Relaxed point defects in Cd3Ca5O8 (R-3m)

Each is one defect in a periodic cell, named by the atoms that it adds and removes. Nearby atoms may have rearranged, and its site needn't be the most stable one. Unless it was free, the lattice is the bulk crystal's, which may come from another functional.

One interstitial H atom (Ca20Cd12HO32, charge +1), loosely relaxed in r2SCAN+rVV10:
65
Lattice="0 7.7685 5.4255 6.7277 -3.8843 5.4255 6.7277 3.8843 -5.4255" pbc="T T T"
O 6.723 5.81 -4.059
O 8.39 2.964 -4.019
Ca 8.395 4.814 -2.737
O 6.713 3.859 -1.375
O 5.054 6.754 -1.38
H 7.983 7.032 -0.631
Cd 3.388 0.034 -0.02
Cd 5.013 2.85 -0.02
Cd 8.406 2.88 -0.015
Cd 11.766 2.888 -0.025
Cd 6.545 5.637 0.076
O 6.789 7.715 1.224
O 10.089 1.925 1.341
O 8.395 4.851 1.324
O 3.341 1.94 1.374
O 6.713 1.92 1.353
O 1.679 4.842 1.366
O 4.978 4.827 1.406
O 11.753 4.852 1.37
O 3.377 7.746 1.351
O 5.062 10.664 1.35
Ca 3.376 -1.947 2.725
Ca 8.405 0.95 2.691
Ca 5.042 0.956 2.698
Ca 11.762 0.951 2.687
Ca 3.381 3.896 2.689
Ca 6.726 3.857 2.724
Ca 10.081 3.863 2.699
Ca 5.045 6.793 2.7
Ca 8.409 6.781 2.674
Ca 6.718 9.687 2.696
O 3.355 0.01 4.042
O 6.718 -0.015 4.049
O 10.093 -0.002 4.046
O 1.718 2.882 3.997
O 5.022 2.89 4.04
O 8.42 2.89 4.03
O 0.03 5.819 4.042
O 6.726 5.831 4.019
O 10.095 5.809 4.029
O 5.061 8.716 4.015
O 8.393 8.715 4.017
O 3.363 5.827 4.052
Ca 6.71 -3.872 5.409
Cd 8.399 -0.986 5.402
Ca 3.419 1.898 5.438
Cd 6.732 1.931 5.398
Ca 10.056 1.931 5.413
Cd 5.059 4.847 5.408
Cd 8.415 4.849 5.399
Cd 11.785 4.836 5.39
Cd 10.083 7.742 5.402
Ca 6.733 7.752 5.403
Cd 1.74 5.08 5.501
O 3.348 3.878 6.754
O 6.729 3.868 6.762
O 5.046 6.796 6.776
O 8.393 6.789 6.776
Ca 6.682 0.011 8.073
Ca 5.048 2.912 8.126
Ca 8.411 2.911 8.11
Ca 6.729 5.814 8.115
Ca 10.083 5.821 8.108
O 5.056 4.833 9.457
O 8.403 4.831 9.466

One interstitial H atom (Ca20Cd12HO32, charge -1), relaxed in r2SCAN+rVV10:
65
Lattice="0 7.7685 5.4255 6.7277 -3.8843 5.4255 6.7277 3.8843 -5.4255" pbc="T T T"
Ca 6.725 3.885 -5.4
O 8.416 2.924 -4.039
O 6.74 5.829 -4.039
O 5.211 3.016 -3.924
Ca 6.74 1.945 -2.686
Ca 5.052 4.869 -2.684
Ca 8.405 4.853 -2.706
O 6.74 3.892 -1.33
Cd 3.363 0.005 0.001
Ca 6.73 -0.001 0.024
Cd 1.686 2.911 0
Cd 5.041 2.91 0.001
Cd 8.409 2.891 0.002
Cd 11.774 2.892 0.002
Ca 3.362 5.828 0.025
Cd 6.708 5.834 0.002
Cd 8.393 8.751 0.002
O 10.092 1.907 1.341
O 8.39 4.844 1.324
O 6.694 7.788 1.341
O 5.04 -0.961 1.387
O 3.364 1.942 1.379
O 6.716 1.942 1.387
O 1.686 4.843 1.387
O 5.041 4.844 1.387
O 8.25 -0.878 1.492
O 3.359 7.57 1.504
Ca 6.716 -1.942 2.736
Ca 5.05 0.968 2.719
Ca 8.403 0.981 2.737
Ca 3.363 3.888 2.719
Ca 6.735 3.888 2.718
Ca 10.09 3.875 2.663
Ca 13.448 3.889 2.718
Ca 1.672 6.784 2.742
Ca 5.05 6.784 2.74
Ca 8.395 6.805 2.658
Ca 10.092 9.702 2.718
O 10.082 5.832 3.693
O 3.363 0.011 4.048
O 1.691 2.907 4.049
O 5.036 2.907 4.047
O 6.713 0.007 4.093
O 10.09 0.008 4.065
O 8.431 2.928 4.066
O 11.751 2.931 4.067
O 3.363 5.809 4.095
O 6.752 5.836 4.066
O 13.428 5.836 4.068
O 5.054 8.734 4.065
O 8.413 8.713 4.065
O 11.77 8.713 4.066
Ca 3.364 1.942 5.426
Cd 6.746 1.952 5.427
Cd 5.064 4.866 5.427
Cd 8.468 4.885 5.42
Cd 11.725 4.883 5.42
Cd 10.094 7.699 5.419
H 10.102 5.817 5.903
O 3.364 3.907 6.749
O 5.064 0.961 6.751
O 6.758 3.902 6.767
Ca 5.054 2.919 8.089
Ca 10.093 5.824 8.084
O 8.401 4.851 9.489

One interstitial H atom (Ca20Cd12HO32, atomic moments summing to 0.6 μB), relaxed in r2SCAN+rVV10:
65
Lattice="0 7.7685 5.4255 6.7277 -3.8843 5.4255 6.7277 3.8843 -5.4255" pbc="T T T"
Ca 6.724 3.882 -5.408
O 5.076 2.93 -4.021
O 8.399 2.919 -4.03
O 6.728 5.812 -4.03
Ca 6.732 1.95 -2.678
Ca 10.092 1.94 -2.696
Ca 5.054 4.855 -2.678
Ca 8.413 4.857 -2.698
Ca 6.726 7.769 -2.696
O 8.401 0.969 -1.353
O 5.039 6.791 -1.353
O 6.726 3.883 -1.348
Cd 3.364 0.009 0.022
Ca 6.731 -0.002 0.016
Cd 1.689 2.908 0.022
Cd 5.037 2.907 0.022
Cd 8.391 2.931 0.018
Ca 3.363 5.829 0.016
Cd 6.734 5.8 0.018
Ca 10.091 5.826 0.011
Cd 10.092 0.144 0.096
Cd 5.17 8.667 0.097
O 5.058 -0.964 1.396
O 8.38 -0.955 1.402
O 3.364 1.942 1.389
O 6.728 1.928 1.396
O 10.091 1.969 1.41
O 1.694 4.862 1.395
O 5.034 4.862 1.395
O 8.424 4.863 1.39
O 11.761 4.863 1.389
O 3.364 7.733 1.402
O 6.752 7.755 1.41
O 10.092 7.752 1.39
Ca 6.724 -1.935 2.746
Ca 5.041 0.972 2.728
Ca 8.4 0.97 2.747
Ca 10.091 3.832 2.696
Ca 3.363 3.879 2.728
Ca 6.728 3.885 2.729
Ca 1.686 6.79 2.747
Ca 5.041 6.789 2.747
Ca 8.363 6.823 2.697
O 10.085 5.824 3.839
O 5.052 -2.916 4.074
O 3.362 0.01 4.069
O 6.727 0 4.078
O 10.09 0.01 4.067
O 1.689 2.908 4.07
O 5.036 2.908 4.068
O 8.414 2.908 4.074
O 3.363 5.827 4.077
O 6.725 5.833 4.074
O 5.054 8.733 4.067
H 10.104 5.832 4.821
Cd 5.063 -0.953 5.443
Cd 6.721 1.918 5.443
Cd 1.707 4.861 5.443
Cd 5.021 4.861 5.444
Cd 8.289 4.784 5.519
O 6.705 3.871 6.834
Ca 5.089 2.938 8.122
Ca 10.091 5.825 8.129
O 6.728 1.95 9.498
O 8.399 4.849 9.492
